Relaxed surfaces of Y2RhSi (Amm2)

Miller indices refer to the conventional cell with roughly a = 4.0 Å, b = 4.2 Å, c = 10.6 Å. A slab's termination, or an adsorbate's site, needn't be the most stable one. Unless it was free, the lattice is the bulk crystal's, which may come from another functional.

A (001) slab (3 Rh, 3 Si and 6 Y atoms), relaxed in r2SCAN with the first 4 atoms held:
12
Lattice="3.998 0 0 0 4.1398 0 0 0 28.8762" pbc="T T F"
Y 0 2.07 12.95
Si 1.999 0 13.731
Rh 0 0 15.229
Y 1.999 2.07 15.926
Y 0 0 7.747
Si 1.999 2.07 8.396
Rh 0 2.07 9.899
Y 1.999 0 10.622
Y 0 0 18.276
Si 1.999 2.07 19.06
Rh 0 2.07 20.486
Y 1.999 0 21.213
